Relaxed surfaces of NaYI4 (P2/c)

Miller indices refer to the conventional cell with roughly a = 7.5 Å, b = 8.6 Å, c = 7.7 Å, beta = 92.0°. A slab's termination, or an adsorbate's site, needn't be the most stable one. Unless it was free, the lattice is the bulk crystal's, which may come from another functional.

A (010) slab (16 I, 4 Na and 4 Y atoms), relaxed in r2SCAN:
24
Lattice="7.2452 0 0 -0.3291 7.7136 0 0 0 30.7992" pbc="T T F"
I 5.273 4.491 7.589
I 1.479 7.08 7.589
Na 3.54 1.928 8.049
Y -0.247 5.785 9.586
I 5.51 0.497 10.027
I 1.571 3.36 10.027
I 5.375 4.38 11.899
I 1.376 7.191 11.899
Y -0.082 1.928 12.265
Na 3.376 5.785 14.172
I 5.399 0.708 14.289
I 1.682 3.149 14.289
I 5.234 4.565 16.511
I 1.517 7.005 16.511
Na 3.54 1.928 16.628
Y -0.247 5.785 18.535
I 5.54 0.523 18.9
I 1.541 3.334 18.9
I 5.345 4.354 20.773
I 1.406 7.216 20.773
Y -0.082 1.928 21.213
Na 3.376 5.785 22.75
I 5.437 0.634 23.21
I 1.644 3.223 23.21

A (110) slab (16 I, 4 Na and 4 Y atoms), relaxed in r2SCAN with the first 12 atoms held:
24
Lattice="7.7206 0 0 0.3088 11.4537 0 0 0 27.8918" pbc="T T F"
I 0.777 3.707 11.836
I 3.574 9.628 11.847
Y 1.93 0.986 11.945
Na 2.085 6.639 11.885
I 7.434 11.129 13.071
I 4.637 5.453 13.26
I 3.083 1.426 14.632
I 0.595 7.203 14.821
Y 5.79 5.893 15.946
Na 5.636 0.24 16.007
I 4.455 8.704 16.045
I 6.944 3.172 16.056
I 4.961 10.078 7.678
I 0.637 0.316 9.244
Y 6.121 10.446 10.235
I 7.253 7.625 10.355
I 4.466 1.871 10.456
Na 5.977 4.734 10.58
Na 1.744 2.145 17.312
I 3.255 5.008 17.436
I 0.776 10.707 17.537
Y 1.908 7.886 17.657
I 7.084 6.563 18.647
I 3.069 8.255 20.214

A (120) slab (24 I, 6 Na and 6 Y atoms), relaxed in r2SCAN with the first 20 atoms held:
36
Lattice="7.7206 0 0 0.6176 16.9818 0 0 0 30.3995" pbc="T T F"
Na 5.945 4.79 12.305
Y 1.93 0.665 12.501
I 7.743 16.038 13.131
I 0.777 3.269 13.296
I 7.252 7.542 13.32
I 0.904 11.754 13.485
Y 6.099 10.145 14.115
Na 2.085 6.02 14.311
I 4.764 12.767 15.137
I 3.083 0.193 15.182
I 4.637 4.447 15.217
I 3.574 8.855 15.263
Na 6.254 15.601 16.088
Y 2.239 11.476 16.285
I 7.434 9.867 16.914
I 6.944 1.371 17.103
I 1.086 14.08 17.08
I 0.595 5.583 17.269
Y 5.79 3.974 17.898
Na 2.393 16.831 18.095
I 5.319 16.878 7.692
I 7.615 13.673 9.554
I 0.721 0.963 9.72
Y 6.528 16.352 10.196
Na 2.478 12.537 10.736
I 4.501 2.019 11.438
I 4.879 10.564 11.482
I 4.014 15.09 11.555
I 4.325 6.531 18.844
I 3.46 11.057 18.918
I 3.22 2.621 18.962
Na 5.86 9.084 19.663
Y 1.81 5.27 20.204
I 6.999 3.676 20.679
I 0.723 7.949 20.845
I 3.019 4.743 22.707
